Relaxed structures: ZnSe/Zn0.9375Mg0.0625S0.8125Se0.1875 on GaAs(110)

Each layer is strained to the substrate's lattice, and an alloy is one quasirandom cell.

Bulk Zn0.9375Mg0.0625S0.8125Se0.1875, strained in its (110) plane (1 Mg, 13 S, 3 Se and 15 Zn atoms), relaxed in r2SCAN+rVV10:
32
Lattice="7.9917 0 0 0 11.302 0 0 0 7.4967" pbc="T T T"
Zn 3.999 5.656 0.948
Zn 3.985 11.279 0.946
S 2.02 4.265 0.956
S 5.973 4.262 0.958
Zn 0.001 5.578 0.989
S 2.014 9.931 0.958
S 5.982 9.932 0.958
Zn 0.011 11.202 0.99
Zn 5.999 2.71 2.747
S 0.008 1.398 2.795
S 3.982 1.423 2.8
Zn 1.985 2.763 2.793
S 0.015 7.107 2.8
S 3.995 7.165 2.757
Zn 2.006 8.469 2.798
Zn 6.002 8.462 2.804
Zn 0.065 5.62 4.63
Zn 7.989 11.22 4.632
S 1.961 4.201 4.664
Se 6.033 4.216 4.666
Mg 3.934 5.68 4.677
S 2.015 9.921 4.667
S 5.973 9.922 4.666
Zn 3.991 11.292 4.674
Se 0.005 1.407 6.575
S 3.979 1.418 6.569
Zn 2.037 2.827 6.575
Zn 5.936 2.774 6.628
Se 0.01 7.116 6.569
S 3.992 7.165 6.617
Zn 2.052 8.532 6.574
Zn 5.945 8.526 6.569

A superlattice of the two layers (2 Mg, 26 S, 38 Se and 62 Zn atoms), relaxed in r2SCAN:
128
Lattice="7.9917 0 0 0 11.302 0 0 0 30.9587" pbc="T T T"
Zn 3.962 0.066 0.982
Se 1.994 4.256 0.988
Se 5.939 4.259 1.018
Zn 7.962 5.648 1.008
Zn 3.965 5.736 0.984
Se 1.987 9.917 1.039
Se 5.945 9.915 1.019
Zn 7.963 11.292 1.067
Se 3.963 1.442 3.007
Se 7.958 1.452 3.026
Zn 1.971 2.863 3.007
Zn 5.952 2.863 3.023
Se 3.959 7.08 3.022
Se 7.953 7.076 3.006
Zn 1.962 8.488 3.02
Zn 5.951 8.495 3.011
Zn 3.958 0.016 5.002
Zn 7.954 0.028 5.014
Se 1.958 4.262 5.013
Se 5.958 4.263 5.024
Zn 3.957 5.665 5.016
Zn 7.952 5.678 5.012
Se 1.958 9.911 5.012
Se 5.961 9.912 5.009
Se 3.965 1.434 6.999
Se 7.962 1.437 7.011
Zn 1.967 2.847 7.012
Zn 5.962 2.843 7.015
Se 3.966 7.09 7.004
Se 7.963 7.09 7.007
Zn 1.968 8.501 7.012
Zn 5.964 8.502 7.011
Zn 3.977 0.022 8.995
Zn 7.974 0.019 9
Se 1.981 4.262 9.007
Se 5.975 4.264 9.003
Zn 3.977 5.675 8.996
Zn 7.974 5.673 8.999
Se 1.981 9.914 9.005
Se 5.976 9.914 9.007
Se 3.992 1.437 10.99
Se 7.989 1.439 10.989
Zn 1.995 2.85 11.006
Zn 5.989 2.846 10.995
Se 3.993 7.091 10.989
Se 7.99 7.091 10.991
Zn 1.996 8.501 11.002
Zn 5.99 8.502 11.006
Zn 0.016 0.03 12.982
Zn 4.01 0.03 12.988
Se 2.012 4.26 13.006
Se 6.008 4.264 12.986
Zn 0.016 5.679 12.983
Zn 4.011 5.677 12.979
Se 2.012 9.912 12.999
Se 6.008 9.913 13.005
Se 0.023 1.442 14.975
Se 4.02 1.434 14.992
Zn 2.024 2.874 15.032
Zn 6.017 2.876 15
Se 0.022 7.076 14.988
Se 4.021 7.074 14.979
Zn 2.023 8.506 15.01
Zn 6.016 8.514 15.023
S 2.029 4.25 16.931
S 6.025 4.247 16.898
Zn 0.033 5.573 16.936
Zn 4.03 5.576 16.932
S 2.024 9.907 16.886
S 6.027 9.905 16.905
Zn 0.034 11.212 16.892
Zn 4.023 11.212 16.928
S 0.038 1.368 18.726
Zn 2.014 2.729 18.741
Zn 6.033 2.681 18.671
S 0.044 7.089 18.744
S 4.02 7.14 18.698
Zn 2.028 8.449 18.728
Zn 6.032 8.432 18.747
S 4.015 1.392 18.752
S 1.989 4.175 20.607
Se 6.05 4.194 20.593
Zn 0.09 5.592 20.566
Mg 3.951 5.662 20.626
S 2.049 9.896 20.603
S 6.005 9.894 20.608
Zn 0.032 11.194 20.566
Zn 4.027 11.268 20.623
Se 0.032 1.382 22.514
S 4.009 1.394 22.518
Zn 2.067 2.804 22.517
Se 0.037 7.088 22.508
Zn 2.078 8.512 22.513
Zn 5.971 8.502 22.509
Zn 5.965 2.758 22.562
S 4.017 7.141 22.564
S 2.041 4.241 24.393
S 5.993 4.24 24.394
Zn 0.022 5.556 24.432
Zn 4.021 5.637 24.397
S 2.031 9.908 24.397
S 6.001 9.906 24.396
Zn 0.027 11.187 24.439
Zn 4.007 11.256 24.394
S 0.015 1.377 26.247
S 3.993 1.399 26.247
Zn 1.996 2.742 26.228
Zn 6.006 2.696 26.186
S 0.025 7.08 26.246
S 4.004 7.133 26.214
Zn 2.016 8.443 26.232
Zn 6.01 8.432 26.236
S 1.955 4.178 28.097
Se 6.021 4.196 28.114
Zn 0.06 5.591 28.078
Mg 3.921 5.654 28.145
S 2.007 9.897 28.102
S 5.966 9.896 28.097
Zn 7.98 11.192 28.085
Zn 3.983 11.258 28.117
S 3.961 1.395 30.005
Se 7.979 1.381 30.032
Zn 2.022 2.774 29.981
Se 7.985 7.106 30.007
Zn 2.032 8.507 30
Zn 5.925 8.487 29.979
Zn 5.916 2.724 30.056
S 3.97 7.157 30.072
